Relaxed point defects in MgHg2Cd2Te5 (I-4m2)

Each is one defect in a periodic cell, named by the atoms that it adds and removes. Nearby atoms may have rearranged, and its site needn't be the most stable one. Unless it was free, the lattice is the bulk crystal's, which may come from another functional.

One interstitial Cl atom (Cd10ClHg10Mg5Te25, charge +1), loosely relaxed in HSE06:
51
Lattice="9.2116 4.6058 0 4.6058 -9.2116 0 2.3029 2.3029 -16.217" pbc="T T T"
Mg 11.469 6.764 -16.142
Cl 10.769 4.351 -15.795
Te 6.888 -4.555 -14.803
Te 7.075 0.012 -14.813
Te 11.569 0.069 -14.76
Te 11.595 -4.552 -14.637
Te 2.813 0.993 -13.458
Cd 9.169 -4.571 -13.164
Cd 9.32 -0.051 -13.116
Cd 13.874 0.01 -13.126
Cd 5.139 -0.444 -12.962
Cd 9.159 4.788 -12.788
Te 9.158 -2.311 -11.458
Te 4.295 2.305 -11.54
Te 9.244 2.292 -11.507
Te 13.639 -2.115 -11.287
Te 4.645 -2.484 -11.25
Hg 6.716 -6.776 -9.682
Hg 7 -2.37 -9.683
Hg 11.321 -2.219 -9.677
Hg 11.46 2.326 -9.747
Hg 7.247 2.231 -9.594
Te 11.375 -4.623 -8.195
Te 2.193 0.041 -8.19
Te 6.815 -0.039 -8.11
Te 11.358 0.051 -8.089
Te 6.859 -4.586 -8.01
Hg 9.094 4.589 -6.568
Hg 4.462 -4.653 -6.498
Hg 4.447 0.021 -6.518
Hg 9.175 -4.706 -6.397
Hg 9.076 0.034 -6.398
Te 4.531 -6.952 -4.903
Te 4.482 -2.318 -4.948
Te 9.176 -2.331 -4.896
Te 9.104 2.353 -4.852
Te 4.531 2.234 -4.81
Cd 6.805 -2.447 -3.391
Cd 2.231 -2.259 -3.264
Cd 6.794 -6.996 -3.216
Cd 11.467 -2.313 -3.248
Cd 6.838 2.308 -3.167
Te 6.73 -0.146 -1.784
Te 11.478 0.022 -1.664
Te 6.908 -4.654 -1.648
Te 11.493 -4.571 -1.586
Te 2.226 -0.042 -1.52
Mg 9.073 -0.125 -0.341
Mg 4.59 -4.591 -0.157
Mg 9.195 -4.585 -0.053
Mg 4.579 0.095 -0.055

One interstitial Cl atom (Cd10ClHg10Mg5Te25, atomic moments summing to 0.6 μB), loosely relaxed in HSE06:
51
Lattice="9.2116 4.6058 0 4.6058 -9.2116 0 2.3029 2.3029 -16.217" pbc="T T T"
Mg 6.907 -2.316 -16.162
Mg 11.539 -2.276 -16.181
Mg 2.382 2.305 -16.194
Mg 11.433 2.315 -16.183
Mg 6.673 2.28 -15.735
Cl 9.015 2.247 -15.627
Te 6.908 -4.624 -14.622
Te 11.587 -0.015 -14.616
Te 11.533 4.651 -14.618
Te 11.347 -4.455 -14.5
Te 6.745 -0.17 -14.446
Cd 9.217 -0.009 -13.076
Cd 9.172 4.624 -13.063
Cd 13.848 -0.029 -12.958
Cd 9.085 -4.523 -12.847
Cd 4.465 -0.055 -12.824
Te 9.21 2.3 -11.423
Te 4.552 -2.369 -11.269
Te 13.824 -2.33 -11.346
Te 9.152 -2.219 -11.277
Te 4.597 2.32 -11.317
Hg 11.508 -2.31 -9.753
Hg 6.952 2.249 -9.769
Hg 6.899 -6.892 -9.706
Hg 6.85 -2.23 -9.658
Hg 11.42 2.247 -9.696
Te 6.871 -4.589 -8.092
Te 11.576 -4.632 -8.148
Te 2.351 -0.006 -8.12
Te 11.494 -0.04 -8.072
Te 6.91 0.041 -8.017
Hg 9.242 -4.668 -6.621
Hg 4.576 -4.642 -6.452
Hg 9.274 4.715 -6.529
Hg 4.6 -0.009 -6.409
Hg 9.226 0.004 -6.393
Te 9.302 -2.383 -4.903
Te 4.547 2.343 -4.852
Te 9.305 2.377 -4.872
Te 4.628 -6.906 -4.764
Te 4.556 -2.332 -4.828
Cd 6.936 -2.496 -3.398
Cd 6.912 2.566 -3.406
Cd 6.921 -6.877 -3.108
Cd 2.304 -2.335 -3.107
Cd 11.51 -2.28 -3.144
Te 7.615 0.038 -2.367
Te 6.92 -4.558 -1.504
Te 11.557 -4.598 -1.511
Te 2.419 0.005 -1.5
Te 11.528 -0.015 -1.483
